Relaxed crystal structures

Os3AlSi2 (P4/mmm), relaxed in r2SCAN:
{"group": "P4/mmm", "cell": {"a": 2.947, "c": 8.9}, "sites": [["Os", "1a", 0, 0, 0], ["Os", "2g", 0, 0, 0.3237], ["Al", "1d", 0.5, 0.5, 0.5], ["Si", "2h", 0.5, 0.5, 0.1696]]}

NiOs2Al3 (Cmmm), relaxed in r2SCAN:
{"group": "Cmmm", "cell": {"a": 4.122, "b": 12.413, "c": 3.048}, "sites": [["Ni", "2a", 0, 0, 0], ["Os", "4i", 0, 0.3392, 0], ["Al", "2c", 0.5, 0, 0.5], ["Al", "4j", 0, 0.168, 0.5]]}

OsAl (Pm-3m), relaxed in r2SCAN-L:
{"group": "Pm-3m", "cell": {"a": 3.006}, "sites": [["Os", "1a", 0, 0, 0], ["Al", "1b", 0.5, 0.5, 0.5]]}

OsAl2 (I4/mmm), relaxed in r2SCAN-L:
{"group": "I4/mmm", "cell": {"a": 3.167, "c": 8.279}, "sites": [["Os", "2a", 0, 0, 0], ["Al", "4e", 0, 0, 0.3379]]}

V2Os3Al (P4/mmm), relaxed in r2SCAN:
{"group": "P4/mmm", "cell": {"a": 2.994, "c": 9.032}, "sites": [["V", "2g", 0, 0, 0.1684], ["Os", "1c", 0.5, 0.5, 0], ["Os", "2h", 0.5, 0.5, 0.3294], ["Al", "1b", 0, 0, 0.5]]}

PaOsAl2 (P21/m), relaxed in r2SCAN:
{"group": "P2_1/m", "cell": {"a": 4.312, "b": 7.132, "c": 5.081, "beta": 109.26}, "sites": [["Pa", "2e", 0.0481, 0.25, 0.1508], ["Os", "2e", 0.839, 0.25, 0.5971], ["Al", "4f", 0.3857, 0.0561, 0.7201]]}

PaOsAl2 (Fm-3m), relaxed in r2SCAN:
{"group": "Fm-3m", "cell": {"a": 6.55}, "sites": [["Pa", "4a", 0, 0, 0], ["Os", "4b", 0.5, 0.5, 0.5], ["Al", "8c", 0.25, 0.25, 0.25]]}

Ho2Os2Al (Immm), relaxed in r2SCAN:
{"group": "Immm", "cell": {"a": 4.197, "b": 5.521, "c": 8.69}, "sites": [["Ho", "4i", 0, 0, 0.2985], ["Os", "4g", 0, 0.2773, 0], ["Al", "2b", 0, 0.5, 0.5]]}

V2Os3Al (P-3m1), relaxed in r2SCAN:
{"group": "P-3m1", "cell": {"a": 4.239, "c": 5.195}, "sites": [["Al", "1a", 0, 0, 0], ["V", "2d", "1/3", "2/3", 0.3287], ["Os", "1b", 0, 0, 0.5], ["Os", "2d", "1/3", "2/3", 0.831]]}
